Relaxed point defects in SrWO4 (I41/a)

Each is one defect in a periodic cell, named by the atoms that it adds and removes. Nearby atoms may have rearranged, and its site needn't be the most stable one. Unless it was free, the lattice is the bulk crystal's, which may come from another functional.

O in place of one W atom (O41Sr10W9, charge -4), loosely relaxed in r2SCAN:
60
Lattice="-8.1469 -2.7156 5.9648 -8.1469 -2.7156 -5.9648 2.7156 -8.1469 5.9648" pbc="T T T"
O -6.13 -2.937 -3.5
O -7.336 -5.428 -2.404
Sr -5.437 -6.876 -1.545
W -8.07 -4.071 -1.492
O -4.11 -4.852 -0.556
O -6.822 -8.803 -0.528
O -6.814 -3.293 -0.495
O -14.676 -4.901 -0.35
O -9.35 -4.747 -0.446
O -4.158 -7.534 0.523
O -6.838 -6.065 0.511
O -3.95 -2.151 0.464
O -9.431 -7.475 0.55
O -12.169 -5.953 0.604
O -1.48 -0.689 0.625
Sr -10.915 -9.504 1.356
W -13.532 -6.864 1.352
Sr -5.397 -9.583 1.479
W -8.1 -6.815 1.54
W -2.866 -6.824 1.531
Sr -10.857 -4.028 1.487
Sr -5.443 -4.075 1.62
W -2.767 -1.434 1.625
O -8.891 -10.812 2.374
O -7.409 -8.195 2.432
O -12.844 -8.119 2.436
O -1.916 -8.076 2.417
O -8.831 -5.506 2.527
O -3.451 -5.417 2.469
O -1.733 -2.638 2.517
O -6.676 -2.666 3.106
O -4.53 -7.925 3.236
O -4.193 -2.423 3.196
O -6.134 -10.901 3.53
O -11.678 -10.849 3.478
O -10.136 -8.065 3.459
O -11.599 -5.512 3.51
O -0.849 -5.421 3.535
O -6.063 -5.679 3.559
W -11.02 -12.39 4.169
W 0.11 -6.778 4.303
Sr -2.702 -9.432 4.443
Sr -8.242 -9.589 4.517
W -10.903 -6.82 4.495
Sr -8.036 -4.109 4.504
Sr -2.704 -3.982 4.484
W -5.254 -6.967 4.666
O -9.66 -11.613 5.203
O -6.811 -7.591 5.311
O -1.221 -7.443 5.322
O -9.601 -6.104 5.486
O -4.391 -5.553 5.602
O -4.151 -8.059 5.787
O -9.838 -8.78 6.388
O -6.856 -4.873 6.551
O -7.249 -9.997 6.755
Sr -8.15 -6.94 7.41
O -6.179 -9.604 7.637
O -6.736 -8.659 8.62
O -7.419 -11.045 9.585

O in place of one W atom (O41Sr10W9, charge -6), loosely relaxed in r2SCAN:
60
Lattice="-8.1469 -2.7156 5.9648 -8.1469 -2.7156 -5.9648 2.7156 -8.1469 5.9648" pbc="T T T"
O -6.111 -2.806 -3.634
O -7.636 -5.263 -2.267
Sr -5.58 -6.737 -1.45
W -8.345 -3.882 -1.239
O -6.796 -3.235 -0.602
O -4.051 -4.745 -0.466
O -6.996 -8.679 -0.389
O -9.213 -5.288 -0.235
O -3.836 -2.077 0.333
O -1.315 -0.593 0.489
O -9.612 -7.686 0.599
O -3.979 -7.416 0.609
O -6.76 -6.038 0.626
O -12.174 -5.938 0.603
W -13.548 -6.844 1.348
Sr -5.397 -9.461 1.444
W -8.248 -6.769 1.361
Sr -10.819 -4.067 1.388
W -2.64 -1.33 1.427
Sr -11.037 -9.584 1.46
W -2.678 -6.723 1.613
Sr -5.462 -4.054 1.621
O -8.99 -10.941 2.342
O -1.967 -8.217 2.353
O -7.547 -8.063 2.38
O -2.011 -2.687 2.401
O -12.929 -8.042 2.535
O -8.899 -5.55 2.511
O -3.578 -5.41 2.462
O -7.055 -2.46 2.828
O -1.198 -5.749 3.217
O -6.28 -11.054 3.284
O -4.736 -7.965 3.325
O -10.19 -8.058 3.539
O -11.584 -5.468 3.505
O -11.754 -10.643 3.645
O -4.52 -2.824 3.612
O -6.117 -5.615 3.74
W -11.038 -12.278 4.127
W 0.217 -6.655 4.143
Sr -8.217 -9.606 4.401
Sr -2.708 -9.39 4.428
W -10.878 -6.746 4.527
Sr -8.023 -4.113 4.457
Sr -2.742 -4.144 4.54
W -5.358 -6.984 4.755
O -9.724 -11.538 5.153
O -1.115 -7.461 5.17
O -12.129 -12.951 5.44
O -6.873 -7.665 5.451
O -9.538 -6.021 5.483
O -6.781 -10.943 5.807
O -4.151 -8.035 5.785
O -4.481 -5.58 5.762
O -9.63 -8.745 6.424
O -6.908 -4.805 6.557
Sr -8.165 -6.804 7.591
O -3.349 -9.838 8.009
O -6.856 -8.216 9.011
O -7.256 -10.905 9.43

O in place of one W atom (O41Sr10W9, charge -8, atomic moments summing to 1.8 μB), loosely relaxed in r2SCAN:
60
Lattice="-8.1469 -2.7156 5.9648 -8.1469 -2.7156 -5.9648 2.7156 -8.1469 5.9648" pbc="T T T"
O -6.122 -2.811 -3.554
O -9.027 -3.036 -2.697
O -7.4 -5.292 -2.338
Sr -5.502 -6.738 -1.371
W -8.182 -3.955 -1.339
O -6.692 -3.226 -0.625
O -4.031 -4.723 -0.524
O -7.044 -8.622 -0.276
O -9.186 -5.138 -0.34
O -12.238 -5.906 0.533
O -3.949 -2.06 0.52
O -9.669 -7.575 0.602
O -4.023 -7.457 0.62
O -1.421 -0.698 0.601
O -6.656 -5.924 0.682
W -8.171 -6.781 1.328
Sr -10.881 -9.513 1.385
W -13.546 -6.808 1.39
Sr -10.777 -4.016 1.411
Sr -5.476 -9.463 1.51
Sr -5.453 -3.986 1.577
W -2.7 -6.737 1.651
W -2.698 -1.399 1.663
O -1.926 -8.25 2.345
O -8.916 -10.766 2.355
O -7.464 -8.12 2.403
O -3.595 -5.354 2.436
O -1.841 -2.827 2.407
O -12.838 -8.023 2.513
O -8.91 -5.51 2.48
O -6.664 -2.637 3.136
O -1.164 -5.723 3.25
O -4.199 -2.374 3.297
O -4.626 -8.005 3.396
O -11.729 -10.806 3.501
O -10.21 -8.116 3.502
O -11.573 -5.413 3.504
O -6.066 -5.673 3.8
W -11.052 -12.324 4.213
W 0.197 -6.611 4.242
Sr -8.282 -9.494 4.396
Sr -2.629 -9.353 4.463
W -10.846 -6.749 4.46
Sr -8.047 -4.142 4.45
Sr -2.72 -4.097 4.477
W -5.292 -7.022 4.808
O -9.7 -11.524 5.216
O -1.201 -7.365 5.238
O -9.496 -6.085 5.43
O -6.828 -7.663 5.504
O -12.058 -12.95 5.625
O -6.578 -10.669 5.626
O -4.374 -5.62 5.729
O -4.148 -8.108 5.914
O -9.602 -8.741 6.465
O -6.86 -4.828 6.58
O -6.317 -10.598 7.067
Sr -8.095 -6.902 7.564
O -6.81 -8.226 9.135
O -7.29 -10.896 9.634

O in place of one W atom (O41Sr10W9, charge +3, atomic moments summing to 2.6 μB), loosely relaxed in r2SCAN:
60
Lattice="-8.1469 -2.7156 5.9648 -8.1469 -2.7156 -5.9648 2.7156 -8.1469 5.9648" pbc="T T T"
O -6.23 -2.78 -3.499
O -7.572 -5.456 -2.539
Sr -5.582 -6.637 -1.515
W -8.193 -4.099 -1.542
O -6.791 -3.463 -0.636
O -3.896 -4.978 -0.54
O -9.49 -4.798 -0.52
O -6.763 -8.726 -0.416
O -3.823 -7.784 0.278
O -9.444 -7.61 0.467
O -6.898 -6.075 0.489
O -12.297 -5.974 0.467
O -4.175 -2.154 0.526
Sr -5.389 -4.237 1.303
W -2.596 -6.832 1.362
W -2.853 -1.322 1.362
Sr -10.956 -9.505 1.508
W -8.177 -6.843 1.479
W -13.566 -6.74 1.477
Sr -10.786 -4.078 1.505
Sr -5.439 -9.505 1.573
O -3.361 -5.579 2.352
O -2.089 -2.575 2.353
O -9.04 -11.021 2.457
O -12.864 -8.065 2.464
O -7.366 -8.086 2.471
O -1.842 -7.998 2.457
O -8.882 -5.519 2.465
O 0.526 -5.751 3.077
O -5.992 -2.404 3.072
O -6.238 -10.972 3.418
O -10.015 -8.016 3.42
O -4.641 -8.042 3.424
O -11.727 -5.568 3.42
O -6.025 -5.41 3.427
O -11.819 -10.684 3.59
O -0.657 -5.698 3.707
O -4.804 -2.455 3.695
Sr -8.05 -9.482 4.445
Sr -2.827 -9.536 4.444
W -10.87 -6.791 4.398
W -5.403 -6.767 4.424
Sr -8.016 -4.228 4.446
Sr -2.726 -4.075 4.524
W -11.189 -11.793 4.818
W 0.304 -7.223 4.821
O -6.795 -7.411 5.338
O -4.106 -6.071 5.447
O -9.696 -5.891 5.427
O -12.266 -13.006 5.55
O -9.598 -11.324 5.507
O -1.285 -7.696 5.514
O 1.088 -8.514 6.243
O -6.359 -10.198 6.403
O -4.505 -8.845 6.422
O -9.417 -8.72 6.492
O -6.697 -4.794 6.45
O -5.433 -9.529 7.141
Sr -8.206 -6.632 7.269
O -7.214 -11.048 9.556

O in place of one W atom (O41Sr10W9, charge +1, atomic moments summing to 0.9 μB), loosely relaxed in r2SCAN:
60
Lattice="-8.1469 -2.7156 5.9648 -8.1469 -2.7156 -5.9648 2.7156 -8.1469 5.9648" pbc="T T T"
O -6.228 -2.8 -3.464
O -7.487 -5.352 -2.51
Sr -5.573 -6.752 -1.491
W -8.151 -4.05 -1.478
O -3.958 -4.896 -0.607
O -6.771 -3.388 -0.554
O -9.436 -4.792 -0.465
O -6.845 -8.863 -0.409
O -9.454 -7.575 0.518
O -4.006 -7.514 0.546
O -6.908 -6.081 0.495
O -12.292 -6.011 0.523
O -4.044 -2.114 0.47
O -1.443 -0.64 0.548
Sr -5.329 -4.247 1.349
Sr -10.928 -9.547 1.487
W -13.564 -6.774 1.523
W -8.181 -6.816 1.518
W -2.67 -6.795 1.493
Sr -10.824 -4.047 1.492
W -2.778 -1.364 1.491
Sr -5.437 -9.505 1.58
O -9.024 -10.96 2.472
O -12.859 -8.11 2.49
O -7.371 -8.077 2.493
O -1.86 -8.065 2.473
O -8.885 -5.477 2.487
O -3.357 -5.49 2.504
O -2.086 -2.664 2.506
O -6.185 -2.58 2.979
O -10.047 -8.043 3.372
O -11.699 -5.543 3.374
O -0.704 -5.463 3.43
O -4.747 -2.7 3.433
O -6.235 -10.931 3.504
O -4.64 -8.081 3.504
O -6.103 -5.527 3.458
O -11.783 -10.745 3.598
W -11.036 -12.119 4.441
W 0.158 -6.9 4.444
W -10.873 -6.793 4.354
Sr -8.14 -9.495 4.455
Sr -2.745 -9.523 4.463
W -5.444 -6.825 4.496
Sr -8.021 -4.126 4.47
Sr -2.728 -4.079 4.551
O -9.612 -11.506 5.337
O -1.268 -7.512 5.339
O -6.84 -7.478 5.403
O -9.642 -5.975 5.361
O -4.164 -6.066 5.504
O -12.18 -12.868 5.556
O -6.336 -10.193 6.41
O -9.548 -8.766 6.436
O -4.533 -8.781 6.374
O -6.69 -4.79 6.462
O -5.423 -9.494 7.123
Sr -8.268 -6.63 7.314
O -7.41 -8.292 8.948
O -7.247 -10.992 9.565

O in place of one W atom (O41Sr10W9, charge -1, atomic moments summing to 2.5 μB), loosely relaxed in r2SCAN:
60
Lattice="-8.1469 -2.7156 5.9648 -8.1469 -2.7156 -5.9648 2.7156 -8.1469 5.9648" pbc="T T T"
O -6.178 -2.796 -3.477
O -7.386 -5.304 -2.487
Sr -5.484 -6.834 -1.5
W -8.097 -4.036 -1.448
O -4.009 -4.871 -0.494
O -9.384 -4.832 -0.48
O -6.752 -3.286 -0.539
O -6.884 -8.766 -0.367
O -3.944 -7.588 0.444
O -9.48 -7.486 0.533
O -12.314 -5.981 0.517
O -6.845 -6.025 0.522
O -4.035 -2.073 0.478
O -1.372 -0.65 0.557
Sr -10.802 -9.484 1.47
Sr -5.416 -9.53 1.498
W -13.557 -6.803 1.514
W -8.135 -6.82 1.495
W -2.696 -6.798 1.463
Sr -10.816 -4.125 1.55
Sr -5.431 -4.105 1.487
W -2.722 -1.361 1.477
O -7.569 -2.783 2.198
O -7.424 -8.151 2.444
O -1.913 -8.092 2.427
O -3.473 -5.498 2.41
O -8.889 -10.929 2.473
O -12.792 -8.085 2.511
O -2.013 -2.66 2.477
O -8.871 -5.576 2.55
O -4.693 -8.015 3.356
O -4.748 -2.607 3.44
O -11.658 -10.923 3.467
O -6.176 -10.902 3.549
O -10.08 -8.1 3.521
O -11.66 -5.557 3.47
O -0.919 -5.489 3.469
O -6.083 -5.532 3.619
W 0.153 -6.737 4.361
W -10.883 -12.185 4.465
Sr -8.117 -9.519 4.493
Sr -2.702 -9.388 4.461
W -10.882 -6.817 4.477
Sr -8.095 -4.138 4.486
Sr -2.737 -4.053 4.473
W -5.375 -6.904 4.595
O -12.175 -12.983 5.416
O -9.546 -11.47 5.433
O -6.857 -7.557 5.374
O -1.203 -7.44 5.351
O -9.645 -6.003 5.483
O -4.147 -5.847 5.513
O -4.246 -7.981 5.968
O -9.566 -8.75 6.431
O -6.725 -4.835 6.524
O -6.478 -10.485 6.645
O -5.492 -9.982 7.43
Sr -8.177 -6.786 7.441
O -6.941 -8.318 8.95
O -7.347 -10.95 9.572

O in place of one W atom (O41Sr10W9, charge -3, atomic moments summing to 0.9 μB), loosely relaxed in r2SCAN:
60
Lattice="-8.1469 -2.7156 5.9648 -8.1469 -2.7156 -5.9648 2.7156 -8.1469 5.9648" pbc="T T T"
O -6.134 -2.896 -3.555
O -7.414 -5.356 -2.449
Sr -5.462 -6.871 -1.489
W -8.099 -4.04 -1.463
O -9.402 -4.803 -0.495
O -4.061 -4.837 -0.531
O -6.759 -3.306 -0.544
O -7.019 -8.635 -0.277
O -9.527 -7.47 0.505
O -3.871 -7.511 0.515
O -6.84 -6.008 0.508
O -12.331 -5.823 0.47
O -4 -2.099 0.477
O -1.315 -0.64 0.552
Sr -10.859 -9.518 1.332
W -13.524 -6.866 1.366
W -8.112 -6.89 1.434
W -2.693 -1.332 1.446
Sr -5.368 -9.469 1.502
Sr -5.474 -4.135 1.515
W -2.667 -6.765 1.628
Sr -10.808 -4.117 1.559
O -7.626 -2.807 2.185
O -7.424 -8.19 2.442
O -1.929 -8.227 2.399
O -3.536 -5.368 2.368
O -8.874 -10.918 2.452
O -12.786 -8.062 2.49
O -8.832 -5.648 2.502
O -1.99 -2.605 2.491
O -4.583 -7.86 3.308
O -1.222 -5.752 3.354
O -4.77 -2.601 3.417
O -11.617 -10.914 3.457
O -6.141 -10.874 3.532
O -10.108 -8.151 3.528
O -11.576 -5.541 3.482
O -6.055 -5.573 3.698
W 0.179 -6.65 4.27
W -10.858 -12.175 4.463
Sr -8.113 -9.491 4.494
Sr -2.679 -9.38 4.461
W -10.878 -6.842 4.482
Sr -8.082 -4.205 4.482
Sr -2.802 -4.065 4.454
W -5.27 -6.937 4.749
O -12.191 -12.932 5.403
O -9.487 -11.45 5.367
O -6.828 -7.583 5.416
O -1.121 -7.457 5.378
O -9.621 -6.08 5.51
O -4.365 -5.56 5.711
O -4.183 -8.061 5.841
O -9.572 -8.801 6.493
O -6.502 -10.461 6.627
O -6.849 -4.844 6.564
O -5.509 -9.982 7.42
Sr -8.148 -6.915 7.552
O -6.859 -8.296 9.094
O -7.334 -10.933 9.591

O in place of one W atom (O41Sr10W9, charge -5, atomic moments summing to 0.8 μB), loosely relaxed in r2SCAN:
60
Lattice="-8.1469 -2.7156 5.9648 -8.1469 -2.7156 -5.9648 2.7156 -8.1469 5.9648" pbc="T T T"
O -6.113 -2.775 -3.611
O -7.608 -5.251 -2.277
Sr -5.594 -6.74 -1.495
W -8.319 -3.872 -1.229
O -6.752 -3.268 -0.585
O -4.048 -4.794 -0.506
O -6.998 -8.685 -0.385
O -9.211 -5.264 -0.251
O -3.902 -2.107 0.397
O -1.351 -0.614 0.516
O -9.592 -7.658 0.555
O -3.939 -7.436 0.594
O -6.745 -6.079 0.603
O -12.23 -5.877 0.553
Sr -10.972 -9.54 1.399
W -13.542 -6.806 1.379
W -8.23 -6.79 1.356
Sr -10.761 -4.048 1.433
Sr -5.426 -9.441 1.478
Sr -5.455 -4.18 1.529
W -2.686 -1.336 1.453
W -2.65 -6.735 1.619
O -9.023 -10.963 2.411
O -1.941 -8.226 2.365
O -7.534 -8.083 2.372
O -3.548 -5.402 2.443
O -2.039 -2.673 2.439
O -12.877 -8.01 2.534
O -8.88 -5.573 2.507
O -7.252 -2.467 2.624
O -6.253 -11.032 3.307
O -4.712 -7.941 3.35
O -1.197 -5.765 3.256
O -10.16 -8.086 3.515
O -11.579 -5.486 3.495
O -4.657 -2.724 3.506
O -11.73 -10.674 3.577
O -6.094 -5.591 3.732
W 0.214 -6.679 4.166
W -10.974 -12.176 4.255
Sr -8.132 -9.541 4.422
Sr -2.719 -9.397 4.448
W -10.877 -6.782 4.498
Sr -8.063 -4.186 4.484
Sr -2.756 -4.097 4.509
W -5.337 -6.961 4.778
O -1.109 -7.486 5.22
O -9.684 -11.486 5.254
O -12.159 -12.907 5.392
O -6.884 -7.597 5.456
O -9.568 -6.047 5.489
O -4.433 -5.572 5.746
O -6.707 -10.91 5.838
O -4.208 -8.057 5.845
O -9.596 -8.762 6.438
O -6.884 -4.773 6.573
Sr -8.156 -6.8 7.604
O -3.572 -9.958 7.925
O -6.849 -8.281 9
O -7.241 -10.939 9.475

Sr in place of one O atom (O39Sr11W10, charge +2), relaxed in r2SCAN:
60
Lattice="-8.1469 -2.7156 5.9648 -8.1469 -2.7156 -5.9648 2.7156 -8.1469 5.9648" pbc="T T T"
O -6.244 -2.87 -3.352
O -7.449 -5.417 -2.451
W -8.11 -4.05 -1.529
Sr -5.466 -6.785 -1.415
O -3.873 -4.946 -0.669
O -6.866 -8.753 -0.514
O -6.801 -3.385 -0.462
O -9.322 -4.7 -0.37
O -9.474 -7.615 0.471
O -12.389 -6.028 0.528
O -3.957 -2.081 0.48
O -3.967 -7.516 0.569
O -1.393 -0.59 0.637
O -7.019 -6.026 0.671
Sr -10.846 -9.505 1.442
Sr -4.863 -4.155 1.354
Sr -5.381 -9.502 1.496
Sr -11.105 -4.106 1.457
W -8.243 -6.966 1.581
W -2.663 -6.858 1.592
W -13.58 -6.83 1.602
W -2.747 -1.315 1.551
Sr -7.867 -3.784 1.723
O -7.343 -8.227 2.448
O -8.982 -10.921 2.525
O -1.942 -8.198 2.537
O -12.733 -8.078 2.558
O -9.011 -5.652 2.6
O -3.38 -5.533 2.584
O -2.06 -2.64 2.55
O -9.938 -8.05 3.311
O -6.214 -5.251 3.305
O -4.866 -2.617 3.315
O -4.666 -7.936 3.392
O -0.787 -5.671 3.445
O -11.675 -5.515 3.43
O -11.715 -10.886 3.461
O -6.203 -10.924 3.487
W -10.809 -6.816 4.301
W -5.477 -6.611 4.287
W -10.948 -12.199 4.391
W 0.111 -6.886 4.404
Sr -8.146 -9.525 4.484
Sr -2.731 -9.482 4.518
Sr -2.722 -4.06 4.54
Sr -8.188 -4.23 4.835
O -6.85 -7.301 5.183
O -12.232 -12.99 5.361
O -9.62 -11.519 5.386
O -1.129 -7.647 5.436
O -4.273 -5.92 5.408
O -9.652 -6.098 5.456
O -4.081 -8.584 6.437
O -6.672 -10.19 6.51
O -9.538 -8.859 6.54
O -6.748 -4.896 6.648
W -5.594 -8.986 7.29
Sr -8.266 -6.809 7.509
O -6.323 -8.024 8.596
O -7.164 -10.905 9.42

Sr in place of one O atom (O39Sr11W10, charge -2, atomic moments summing to 1.8 μB), loosely relaxed in r2SCAN:
60
Lattice="-8.1469 -2.7156 5.9648 -8.1469 -2.7156 -5.9648 2.7156 -8.1469 5.9648" pbc="T T T"
O -6.328 -2.911 -3.49
O -7.408 -5.589 -2.554
W -8.193 -4.088 -1.863
Sr -5.507 -6.636 -1.357
O -6.782 -3.472 -0.766
O -3.762 -4.818 -0.725
O -9.581 -4.567 -0.659
O -7.173 -8.62 -0.13
O -12.453 -6.065 0.44
O -9.644 -7.436 0.511
O -3.808 -2.145 0.467
O -1.347 -0.535 0.546
O -4.048 -7.387 0.589
O -6.952 -5.97 0.681
Sr -8.174 -3.88 1.205
Sr -11.263 -4.094 1.31
Sr -5.08 -4.104 1.322
Sr -10.879 -9.482 1.402
Sr -5.425 -9.398 1.499
W -13.672 -6.879 1.474
W -2.645 -1.278 1.514
W -8.225 -7.018 1.575
W -2.701 -6.796 1.587
O -8.924 -10.835 2.381
O -2.042 -8.226 2.454
O -12.819 -8.096 2.455
O -3.402 -5.397 2.483
O -1.815 -2.444 2.607
O -7.119 -7.944 2.734
O -9.071 -5.679 2.67
O -9.904 -8.084 3.302
O -4.677 -2.668 3.307
O -11.829 -10.701 3.449
O -6.202 -10.699 3.43
O -4.511 -7.967 3.409
O -0.911 -5.69 3.418
O -11.666 -5.47 3.384
O -6.183 -5.313 3.422
W -11.152 -12.321 4.189
W -10.669 -6.724 4.228
W -5.518 -6.756 4.296
Sr -8.118 -9.579 4.491
Sr -2.737 -9.532 4.549
W 0.119 -6.765 4.457
Sr -2.718 -3.996 4.466
Sr -8.185 -4.175 4.615
O -9.836 -11.41 5.151
O -6.723 -7.536 5.346
O -12.287 -13.028 5.395
O -1.229 -7.54 5.378
O -9.513 -6.097 5.44
O -4.286 -6.049 5.393
O -9.528 -8.892 6.529
O -6.797 -4.986 6.501
O -3.795 -8.958 6.781
O -6.451 -9.88 7.038
Sr -7.877 -7.188 7.526
W -5.006 -9.179 8.114
O -6.392 -8.482 9.288
O -7.369 -10.968 9.63

Sr in place of one O atom (O39Sr11W10, charge +3, atomic moments summing to 0.9 μB), loosely relaxed in r2SCAN:
60
Lattice="-8.1469 -2.7156 5.9648 -8.1469 -2.7156 -5.9648 2.7156 -8.1469 5.9648" pbc="T T T"
O -6.271 -2.912 -3.359
O -7.517 -5.374 -2.396
Sr -5.545 -6.809 -1.484
W -8.127 -4.005 -1.431
O -3.92 -5.064 -0.652
O -6.856 -8.792 -0.528
O -6.831 -3.294 -0.381
O -9.346 -4.683 -0.322
O -3.974 -2.194 0.391
O -12.429 -6.14 0.526
O -3.818 -7.748 0.566
O -9.346 -7.479 0.584
O -6.821 -5.954 0.569
O -1.358 -0.771 0.715
Sr -4.953 -4.241 1.308
Sr -5.445 -9.569 1.524
Sr -10.816 -9.453 1.478
Sr -11.044 -4.24 1.455
W -2.848 -1.363 1.501
W -13.629 -6.901 1.614
W -8.078 -6.723 1.586
W -2.716 -7.006 1.734
Sr -0.398 -3.972 1.716
Sr -7.796 -3.094 1.932
O -9.059 -10.924 2.437
O -7.256 -7.989 2.536
O -8.836 -5.346 2.517
O -1.726 -8.218 2.605
O -12.738 -8.095 2.596
O -2.355 -2.686 2.613
O -3.585 -5.664 2.731
O -5.459 -2.513 3.031
O -4.347 -8.055 3.244
O -9.938 -8.022 3.343
O -6.215 -5.259 3.334
O -11.631 -5.553 3.464
O -0.805 -5.643 3.547
O -6.25 -10.898 3.581
O -11.762 -10.765 3.612
W -5.11 -6.537 3.983
W -11.082 -12.21 4.386
Sr -8.304 -9.622 4.423
W -10.851 -6.88 4.37
W 0.102 -6.92 4.43
Sr -2.687 -9.557 4.495
Sr -2.66 -4.096 4.676
Sr -8.15 -4.358 4.837
O -9.536 -11.79 5.207
O -6.417 -7.469 5.151
O -12.326 -13.033 5.386
O -4.074 -6.112 5.427
O -1.058 -7.746 5.51
O -9.633 -6.2 5.493
O -6.687 -9.993 6.456
W -5.81 -8.424 6.613
O -9.672 -8.873 6.692
O -4.084 -8.812 6.683
O -6.761 -5.055 6.685
O -6.341 -7.799 8.179
O -7.059 -10.807 9.397

Sr in place of one O atom (O39Sr11W10, charge +1, atomic moments summing to 0.9 μB), loosely relaxed in r2SCAN:
60
Lattice="-8.1469 -2.7156 5.9648 -8.1469 -2.7156 -5.9648 2.7156 -8.1469 5.9648" pbc="T T T"
O -6.248 -2.874 -3.374
O -7.416 -5.419 -2.535
W -8.102 -4.069 -1.604
Sr -5.482 -6.803 -1.437
O -3.875 -4.93 -0.642
O -6.896 -8.732 -0.455
O -9.319 -4.747 -0.474
O -6.784 -3.436 -0.538
O -9.481 -7.606 0.5
O -12.365 -6.02 0.535
O -3.93 -2.081 0.469
O -3.992 -7.503 0.565
O -1.369 -0.579 0.626
O -7.015 -6.04 0.682
Sr -10.846 -9.528 1.428
Sr -4.924 -4.117 1.367
Sr -5.382 -9.482 1.49
Sr -11.097 -4.051 1.47
W -2.714 -1.319 1.54
W -8.241 -6.967 1.604
W -13.575 -6.83 1.577
W -2.692 -6.83 1.583
Sr -7.957 -3.755 1.599
O -8.949 -10.93 2.521
O -7.35 -8.227 2.484
O -1.973 -8.175 2.52
O -12.754 -8.099 2.53
O -2.008 -2.639 2.534
O -9.013 -5.642 2.604
O -3.425 -5.508 2.565
O -9.941 -8.049 3.334
O -6.218 -5.274 3.336
O -4.81 -2.604 3.336
O -6.19 -10.917 3.442
O -4.668 -7.934 3.406
O -11.674 -5.531 3.433
O -11.661 -10.808 3.5
O -0.865 -5.633 3.465
W -10.799 -6.811 4.326
W -5.473 -6.62 4.325
W -10.94 -12.18 4.38
W 0.122 -6.83 4.383
Sr -2.73 -9.466 4.525
Sr -2.714 -4.054 4.526
Sr -8.091 -9.552 4.551
Sr -8.183 -4.185 4.784
O -6.835 -7.327 5.223
O -12.217 -12.958 5.371
O -9.619 -11.522 5.395
O -1.117 -7.602 5.416
O -4.253 -5.913 5.423
O -9.627 -6.077 5.458
O -4.059 -8.631 6.432
O -9.574 -8.832 6.521
O -6.734 -10.277 6.582
O -6.726 -4.878 6.587
W -5.552 -9.009 7.376
Sr -8.191 -6.867 7.483
O -6.448 -8.206 8.758
O -7.23 -10.937 9.467

Sr in place of one O atom (O39Sr11W10, charge -1, atomic moments summing to 0.9 μB), loosely relaxed in r2SCAN:
60
Lattice="-8.1469 -2.7156 5.9648 -8.1469 -2.7156 -5.9648 2.7156 -8.1469 5.9648" pbc="T T T"
O -6.242 -2.858 -3.522
O -7.385 -5.579 -2.552
W -8.256 -4.134 -1.854
Sr -5.502 -6.671 -1.361
O -6.871 -3.454 -0.76
O -9.623 -4.607 -0.608
O -3.888 -4.849 -0.543
O -7.068 -8.64 -0.257
O -9.539 -7.511 0.528
O -12.399 -6.132 0.458
O -3.782 -2.166 0.496
O -1.339 -0.557 0.542
O -4.082 -7.425 0.606
O -7.002 -5.928 0.635
Sr -8.285 -3.684 1.192
Sr -11.371 -4.126 1.318
Sr -5.147 -4.029 1.404
Sr -10.828 -9.478 1.454
Sr -5.409 -9.461 1.464
W -13.637 -6.899 1.504
W -8.19 -6.924 1.539
W -2.622 -1.289 1.539
W -2.741 -6.779 1.58
O -8.925 -10.862 2.401
O -2.08 -8.182 2.481
O -12.791 -8.086 2.527
O -7.347 -8.148 2.52
O -3.468 -5.428 2.529
O -8.953 -5.636 2.56
O -1.788 -2.445 2.647
O -6.231 -10.757 3.387
O -9.999 -8.071 3.433
O -4.618 -7.985 3.418
O -0.885 -5.686 3.397
O -11.627 -5.513 3.448
O -6.186 -5.358 3.378
O -4.644 -2.676 3.366
O -11.798 -10.696 3.457
W -11.134 -12.315 4.2
W -5.445 -6.697 4.347
W -10.791 -6.789 4.404
W 0.169 -6.789 4.381
Sr -8.112 -9.596 4.531
Sr -2.684 -4.018 4.459
Sr -2.743 -9.536 4.557
Sr -8.185 -4.208 4.64
O -9.841 -11.414 5.197
O -6.77 -7.46 5.235
O -1.145 -7.56 5.339
O -12.288 -13.047 5.362
O -9.538 -6.106 5.474
O -4.208 -6.029 5.453
O -9.576 -8.859 6.519
O -6.759 -4.998 6.512
O -3.72 -8.896 6.746
O -6.415 -9.675 6.904
Sr -7.836 -7.214 7.503
W -4.957 -9.09 8.062
O -6.364 -8.442 9.203
O -7.304 -10.977 9.5

Sr in place of one O atom (O39Sr11W10, charge -3, atomic moments summing to 0.9 μB), loosely relaxed in r2SCAN:
60
Lattice="-8.1469 -2.7156 5.9648 -8.1469 -2.7156 -5.9648 2.7156 -8.1469 5.9648" pbc="T T T"
O -6.431 -2.92 -3.406
O -7.444 -5.588 -2.5
W -8.142 -4.048 -1.818
Sr -5.509 -6.637 -1.349
O -3.784 -4.785 -0.691
O -6.714 -3.498 -0.714
O -9.534 -4.585 -0.647
O -7.08 -8.727 -0.233
O -3.793 -2.097 0.402
O -9.577 -7.463 0.499
O -12.443 -6.007 0.457
O -4.045 -7.428 0.573
O -1.311 -0.547 0.593
O -6.987 -6.084 0.751
Sr -8.092 -3.934 1.241
Sr -5.024 -4.076 1.273
Sr -10.869 -9.482 1.404
Sr -11.182 -4.041 1.372
Sr -5.438 -9.392 1.519
W -2.642 -1.295 1.507
W -13.597 -6.807 1.575
W -2.717 -6.804 1.581
W -8.319 -7.008 1.725
O -8.917 -10.863 2.393
O -12.838 -8.179 2.423
O -2.035 -8.214 2.461
O -3.428 -5.418 2.489
O -1.862 -2.535 2.553
O -9.172 -5.582 2.697
O -7.075 -7.896 2.809
O -9.78 -8.029 3.204
O -11.884 -5.634 3.21
O -4.7 -2.668 3.309
O -11.846 -10.701 3.413
O -4.5 -7.974 3.409
O -0.921 -5.639 3.418
O -6.229 -5.291 3.435
O -6.236 -10.703 3.469
W -11.169 -12.302 4.174
W -10.665 -6.671 4.194
W -5.516 -6.744 4.273
W 0.107 -6.774 4.404
Sr -2.721 -9.553 4.509
Sr -8.114 -9.532 4.533
Sr -2.717 -3.987 4.484
Sr -8.21 -4.19 4.665
O -9.846 -11.403 5.127
O -4.248 -6.021 5.321
O -12.314 -12.986 5.375
O -6.644 -7.499 5.424
O -1.23 -7.524 5.362
O -9.45 -6.172 5.481
O -9.521 -8.91 6.552
O -6.723 -4.87 6.562
O -3.791 -8.99 6.752
O -6.457 -10.002 6.966
Sr -7.989 -7.042 7.501
W -5.039 -9.194 8.056
O -6.424 -8.47 9.176
O -7.413 -11.003 9.583
